Relaxed structures: amorphous SiO2/HfO2 with an oxide layer of 75% Y and 25% Be

Each slab has the added oxide between SiO2 below and HfO2 above. Learned potentials melted, quenched and relaxed it. DFT then relaxed only its middle, for up to 12 steps.

A slab (Be2Hf24O107Si24Y6), relaxed in r2SCAN:
163
Lattice="10.5 0 0 0 10.5 0 0 0 29" pbc="T T F"
O 4.651 5.591 5.348
O 7.371 4.934 5.376
O 1.428 1.684 5.624
O 9.384 2.866 5.618
O 2.756 3.813 5.585
O 6.246 7.569 5.563
O 9.777 0.232 5.888
Si 6.162 5.963 5.866
O 4.251 1.66 6.05
Si 10.389 1.69 6.192
O 6.855 2.518 6.228
Si 8.045 3.649 6.205
Si 3.29 5.213 6.167
O 2.093 6.323 6.179
O 6.211 10.37 6.189
Si 2.782 2.344 6.272
O 8.3 8.687 6.336
O 0.492 8.458 6.526
Si 6.706 8.83 6.509
Si 5.757 1.38 6.664
Si 9.676 9.382 6.772
Si 1.117 7.121 7.218
O 6.214 5.723 7.471
O 8.59 4.231 7.645
O 3.717 4.89 7.697
O 10.267 6.33 7.704
O 10.495 1.789 7.824
O 2.528 2.356 7.891
O 6.161 8.542 8.006
O 5.701 1.542 8.276
O 9.468 9.701 8.342
O 0.676 4.146 8.508
Si 9.78 4.975 8.47
Si 5.046 5.304 8.503
O 2.06 7.514 8.489
Si 1.121 2.605 8.665
O 3.452 9.652 9.224
O 5.448 3.954 9.412
O 4.838 6.67 9.391
Si 5.911 7.917 9.46
Si 5.789 2.359 9.633
Si 2.306 8.571 9.684
O 9.215 5.483 9.925
Si 9.906 9.511 9.87
O 7.215 7.209 10.036
O 1.035 9.581 10.078
O 1.34 2.101 10.159
O 7.292 2.125 10.19
Si 4.355 10.304 10.444
O 4.804 1.382 10.518
O 9.563 8.074 10.473
O 5.587 9.191 10.468
O 9.327 0.265 10.743
Si 8.609 6.77 10.74
O 2.639 7.606 10.92
Si 8.368 1.538 11.232
O 9.397 2.743 11.493
O 3.34 10.214 11.687
Y 1.337 0.945 11.896
O 8.283 6.672 12.302
O 7.62 0.984 12.541
Si 3.036 7.29 12.454
O 0.828 4.07 12.799
O 2.877 5.72 12.775
O 4.537 7.772 12.831
Si 9.924 3.223 12.977
Y 6.681 7.864 13.258
O 2.168 8.342 13.384
O 5.72 9.994 13.548
O 10.478 1.794 13.561
O 8.799 4.043 13.726
Hf 3.669 9.782 13.747
O 2.517 0.873 13.792
Si 1.875 4.883 13.776
Si 6.894 0.569 13.93
O 1.033 6.038 14.537
O 2.744 3.8 14.649
O 6.278 1.776 14.735
O 7.94 10.01 14.691
O 9.651 7.905 14.822
Y 9.285 5.677 14.981
O 6.818 7.043 15.125
Y 1.266 2.072 15.42
Y 1.402 7.996 15.548
Si 9.136 9.253 15.51
Y 4.58 2.756 15.611
O 3.422 9.095 15.605
O 0.012 10.109 15.727
O 0.097 4.048 15.948
O 3.293 1.295 16.351
Be 6.047 7.363 16.4
O 8.668 8.93 17.068
O 5.606 8.719 17.17
O 5.461 3.492 17.434
O 8.79 6.085 17.416
O 5.708 6.241 17.422
O 1.246 6.629 17.355
Hf 3.742 10.047 17.424
O 1.019 1.464 17.496
O 5.476 0.741 17.593
O 1.756 9.236 17.621
O 8.675 0.842 17.701
O 8.676 3.625 17.677
Hf 0.097 4.728 17.816
Hf 10.482 10.273 17.911
O 2.039 4.072 18.008
Hf 7.026 4.677 18.032
Hf 7.072 10.075 17.987
Be 3.194 4.616 18.873
Hf 1.741 7.582 19.02
O 3.679 8.527 18.97
Hf 5.252 2.155 19.117
Hf 8.839 7.304 19.078
Hf 5.311 7.376 19.058
Hf 8.785 2.248 19.171
Hf 1.827 2.308 19.158
O 10.378 8.612 19.18
O 3.432 0.799 19.319
O 7.108 8.507 19.263
O 0.021 3.341 19.37
O 6.96 3.292 19.505
O 3.482 6.027 19.452
O 6.989 0.755 19.629
O 3.676 3.335 19.564
O 7.075 5.988 19.593
O 0 6.079 19.569
O 0.007 0.805 19.653
O 1.77 1.927 21.237
O 5.264 1.925 21.231
O 8.773 1.928 21.229
O 1.77 7.175 21.233
O 5.268 7.176 21.233
O 8.771 7.179 21.231
O 1.768 4.653 21.427
O 5.265 4.655 21.422
O 8.767 4.657 21.424
O 1.771 9.902 21.425
O 5.266 9.904 21.429
O 8.77 9.908 21.425
Hf 0.021 0.524 21.718
Hf 3.518 0.523 21.722
Hf 7.018 0.522 21.716
Hf 0.017 5.773 21.716
Hf 3.517 5.774 21.718
Hf 7.017 5.773 21.716
Hf 1.768 3.189 22.819
Hf 5.266 3.188 22.812
Hf 8.768 3.187 22.811
Hf 1.768 8.438 22.816
Hf 5.268 8.437 22.817
Hf 8.769 8.44 22.813
O 0.018 1.899 23.188
O 3.519 1.9 23.191
O 7.019 1.898 23.182
O 0.015 4.34 23.242
O 3.518 4.341 23.244
O 7.015 4.338 23.238
O 3.517 7.148 23.188
O 7.019 7.149 23.185
O 0.018 7.15 23.185
O 0.019 9.591 23.243
O 3.517 9.59 23.249
O 7.018 9.589 23.242

A slab (Be2Hf24O107Si24Y6), relaxed in r2SCAN:
163
Lattice="10.5 0 0 0 10.5 0 0 0 29" pbc="T T F"
O 0.847 8.879 5.25
O 0.932 1.259 5.465
O 0.265 6.257 5.576
O 2.784 7.264 5.592
Si 1.23 7.497 6.02
Si 0.783 10.255 6.101
O 1.045 3.868 6.17
O 8.918 4.305 6.239
O 5.348 8.243 6.202
O 4.71 5.647 6.33
Si 4.135 7.156 6.449
Si 10.377 4.962 6.483
Si 1.398 2.364 6.594
O 9.794 10.191 6.697
O 8.168 1.87 6.82
O 2.973 2.084 6.896
O 4.761 0.127 6.986
O 6.418 3.913 7.017
O 2.071 10.156 7.119
Si 7.937 3.423 7.194
O 7.31 9.97 7.202
Si 5.804 9.42 7.27
Si 8.584 0.428 7.444
Si 3.33 0.616 7.525
Si 5.347 4.935 7.645
O 1.03 7.616 7.649
O 0.608 2.029 7.975
O 10.328 5.417 8.046
O 3.703 7.353 8.008
O 4.253 4.157 8.555
O 5.888 6.121 8.667
O 8.192 3.64 8.767
Si 0.256 6.779 8.814
O 5.713 8.797 8.774
O 9.165 0.664 8.966
O 3.46 0.611 9.133
Si 4.938 7.411 9.064
Si 0.112 1.272 9.284
O 9.442 7.321 9.57
O 1.018 0.027 9.66
Si 4.429 3.805 10.136
O 1.291 6.671 10.061
Si 2.518 10.41 10.233
Si 7.635 4.027 10.285
O 6.038 3.817 10.392
O 2.731 8.82 10.352
O 0.196 2.282 10.562
O 7.933 5.578 10.712
O 4.76 7.287 10.673
O 3.697 2.572 10.781
O 3.582 5.001 10.896
Si 8.854 6.886 11.051
Si 1.672 7.85 11.105
O 8.32 2.968 11.332
O 8.37 8.396 11.574
O 2.587 0.504 11.729
Si 4.003 6.311 11.711
O 0.494 8.786 11.685
Si 9.585 2.072 11.778
O 9.293 0.457 11.86
O 2.572 7.036 12.229
Si 9.54 9.37 12.226
O 9.758 6.432 12.328
Y 2.27 2.717 12.358
O 10.411 2.6 13.058
O 4.696 5.925 13.079
Be 2.661 0.011 13.15
Be 4.782 4.423 13.555
O 6.047 3.606 13.721
O 9.584 9.244 13.83
O 3.345 3.856 13.891
O 2.62 9.193 13.898
O 2.326 1.192 14.133
Hf 9.334 6.747 14.293
Y 2.922 7.153 14.618
O 8.977 4.963 14.789
O 7.688 7.763 14.867
Si 6.404 2.795 15.049
O 7.79 1.84 15.053
Y 9.712 3.073 15.143
O 4.859 7.462 15.204
O 0.439 7.082 15.42
O 5.186 1.815 15.487
Hf 1.911 10.141 15.55
Y 8.381 10.163 15.501
O 6.257 9.676 15.648
Y 3.061 2.632 15.746
Si 6.265 8.032 15.653
O 0.121 0.533 16.081
O 1.051 3.729 16.064
O 6.519 3.886 16.291
O 2.274 8.419 16.494
O 3.146 0.505 16.732
O 6.633 7.438 17.118
Y 5.503 0.532 17.303
Hf 0.835 7.421 17.485
O 2.062 5.732 17.612
O 4.127 2.857 17.721
O 9.56 2.569 17.759
O 9.89 5.896 17.838
O 7.784 10.204 17.769
Hf 0.695 4.19 18.017
O 10.247 9.175 17.973
Hf 0.277 0.784 18.126
O 1.578 2.317 18.1
Hf 5.747 4.026 18.085
O 4.885 8.996 18.111
O 4.945 6.019 18.189
Si 5.697 7.555 18.494
O 6.63 2.152 18.554
O 7.338 4.485 19.222
O 2.108 7.701 19.202
O 1.821 0.22 19.331
Hf 8.612 9.257 19.275
Hf 3.125 2.373 19.41
Hf 8.351 2.619 19.361
Hf 3.209 5.882 19.361
Hf 8.647 5.989 19.424
O 7.164 7.622 19.412
Hf 3.293 9.371 19.413
O 2.014 4.213 19.616
O 4.392 0.685 19.78
O 9.454 0.701 19.764
O 4.511 4.076 19.898
O 9.775 4.193 19.853
O 4.596 7.579 19.943
O 9.744 7.624 19.922
O 3.321 2.405 21.513
O 8.569 2.403 21.509
O 3.316 5.896 21.515
O 8.566 5.896 21.516
O 3.32 9.395 21.516
O 8.568 9.393 21.514
O 0.594 2.399 21.709
O 5.845 2.398 21.705
O 0.592 5.898 21.718
O 5.843 5.897 21.712
O 0.594 9.396 21.712
O 5.844 9.396 21.709
Hf 4.732 0.648 21.998
Hf 9.982 0.648 21.996
Hf 4.728 4.147 21.997
Hf 9.979 4.147 22.002
Hf 4.729 7.645 21.999
Hf 9.979 7.647 22.005
Hf 2.066 2.398 23.097
Hf 7.316 2.398 23.093
Hf 2.065 5.896 23.101
Hf 7.314 5.896 23.1
Hf 2.065 9.396 23.1
Hf 7.314 9.396 23.097
O 0.919 0.648 23.523
O 3.359 0.649 23.468
O 6.169 0.649 23.523
O 8.608 0.65 23.463
O 0.916 4.146 23.529
O 3.357 4.147 23.471
O 6.167 4.146 23.522
O 8.608 4.146 23.473
O 0.916 7.649 23.532
O 3.356 7.646 23.47
O 6.166 7.648 23.525
O 8.606 7.647 23.475
